Relaxed crystal structures

Tb4HfAl15 (R-3m), relaxed in r2SCAN:
{"group": "R-3m", "cell": {"a": 6.01, "c": 35.791}, "sites": [["Tb", "6c", 0, 0, 0.131], ["Tb", "6c", 0, 0, 0.3996], ["Hf", "3a", 0, 0, 0], ["Al", "9e", 0.5, 0, 0], ["Al", "18h", 0.1523, 0.8477, 0.7309], ["Al", "18h", 0.1649, 0.8351, 0.2]]}

HoAl3 (R-3m), relaxed in r2SCAN:
{"group": "R-3m", "cell": {"a": 6.05, "c": 35.679}, "sites": [["Ho", "6c", 0, 0, 0.131], ["Ho", "6c", 0, 0, 0.4001], ["Ho", "3a", 0, 0, 0], ["Al", "9e", 0.5, 0, 0], ["Al", "18h", 0.1495, 0.8505, 0.7328], ["Al", "18h", 0.1639, 0.8361, 0.1998]]}

Li3Sc2Al15 (R-3m), relaxed in r2SCAN:
{"group": "R-3m", "cell": {"a": 5.712, "c": 35.18}, "sites": [["Li", "6c", 0, 0, 0.1993], ["Sc", "6c", 0, 0, 0.3991], ["Li", "3a", 0, 0, 0], ["Al", "9e", 0.5, 0, 0], ["Al", "18h", 0.5003, 0.4997, 0.1989], ["Al", "18h", 0.4998, 0.5002, 0.4011]]}

Li11Ga2Al7 (R-3m), relaxed in r2SCAN:
{"group": "R-3m", "cell": {"a": 8.824, "c": 13.901}, "sites": [["Ga", "6c", 0, 0, 0.199], ["Li", "6c", 0, 0, 0.4], ["Al", "3a", 0, 0, 0], ["Li", "9e", 0.5, 0, 0], ["Al", "18h", 0.5015, 0.4985, 0.1993], ["Li", "18h", 0.4964, 0.5036, 0.4028]]}

Li4ZrGa6Al9 (R-3m), relaxed in r2SCAN:
{"group": "R-3m", "cell": {"a": 5.695, "c": 34.599}, "sites": [["Li", "6c", 0, 0, 0.1977], ["Li", "6c", 0, 0, 0.4016], ["Zr", "3a", 0, 0, 0], ["Al", "9e", 0.5, 0, 0], ["Ga", "18h", 0.4986, 0.5014, 0.1999], ["Al", "18h", 0.4979, 0.5021, 0.4023]]}

NiCu11Al8 (R-3m), relaxed in r2SCAN:
{"group": "R-3m", "cell": {"a": 8.219, "c": 12.807}, "sites": [["Cu", "6c", 0, 0, 0.1998], ["Al", "6c", 0, 0, 0.3966], ["Ni", "3a", 0, 0, 0], ["Cu", "9e", 0.5, 0, 0], ["Cu", "18h", 0.5003, 0.4997, 0.1969], ["Al", "18h", 0.5033, 0.4967, 0.396]]}

Ca4HoAl15 (R-3m), relaxed in r2SCAN:
{"group": "R-3m", "cell": {"a": 6.034, "c": 36.993}, "sites": [["Ca", "6c", 0, 0, 0.2008], ["Ca", "6c", 0, 0, 0.4002], ["Ho", "3a", 0, 0, 0], ["Al", "9e", 0.5, 0, 0], ["Al", "18h", 0.5014, 0.4986, 0.1998], ["Al", "18h", 0.4994, 0.5006, 0.3995]]}

Ca4HoAl15 (R-3m), relaxed in PBEsol:
{"group": "R-3m", "cell": {"a": 6.002, "c": 36.795}, "sites": [["Ca", "6c", 0, 0, 0.2007], ["Ca", "6c", 0, 0, 0.4002], ["Ho", "3a", 0, 0, 0], ["Al", "9e", 0.5, 0, 0], ["Al", "18h", 0.5011, 0.4989, 0.1998], ["Al", "18h", 0.4996, 0.5004, 0.3996]]}

Ho2Mg3Ga6Al9 (R-3m), relaxed in r2SCAN:
{"group": "R-3m", "cell": {"a": 5.884, "c": 35.946}, "sites": [["Ho", "6c", 0, 0, 0.1967], ["Mg", "6c", 0, 0, 0.3987], ["Mg", "3a", 0, 0, 0], ["Al", "9e", 0.5, 0, 0], ["Ga", "18h", 0.4988, 0.5012, 0.2054], ["Al", "18h", 0.4989, 0.5011, 0.3972]]}

CaHo2Mg2Al15 (R-3m), relaxed in r2SCAN:
{"group": "R-3m", "cell": {"a": 5.924, "c": 36.325}, "sites": [["Ho", "6c", 0, 0, 0.1995], ["Mg", "6c", 0, 0, 0.3991], ["Ca", "3a", 0, 0, 0], ["Al", "9e", 0.5, 0, 0], ["Al", "18h", 0.4961, 0.5039, 0.2011], ["Al", "18h", 0.5002, 0.4998, 0.3998]]}

Sc2Mg3Ga6Al9 (R-3m), relaxed in r2SCAN:
{"group": "R-3m", "cell": {"a": 5.835, "c": 34.801}, "sites": [["Sc", "6c", 0, 0, 0.2013], ["Mg", "6c", 0, 0, 0.4003], ["Mg", "3a", 0, 0, 0], ["Al", "9e", 0.5, 0, 0], ["Al", "18h", 0.4989, 0.5011, 0.1997], ["Ga", "18h", 0.5025, 0.4975, 0.3987]]}

Ca5In6Al9 (R-3m), relaxed in r2SCAN:
{"group": "R-3m", "cell": {"a": 6.325, "c": 38.405}, "sites": [["Ca", "6c", 0, 0, 0.1976], ["Ca", "6c", 0, 0, 0.3999], ["Ca", "3a", 0, 0, 0], ["Al", "9e", 0.5, 0, 0], ["Al", "18h", 0.4872, 0.5128, 0.1975], ["In", "18h", 0.5003, 0.4997, 0.4015]]}
